Relaxed crystal structures

KAlH2 (Cmcm), relaxed in r2SCAN:
{"group": "Cmcm", "cell": {"a": 5.435, "b": 12.145, "c": 4.678}, "sites": [["K", "4c", 0, 0.1527, 0.25], ["Al", "4c", 0, 0.4472, 0.25], ["H", "8g", 0.2327, 0.3575, 0.25]]}
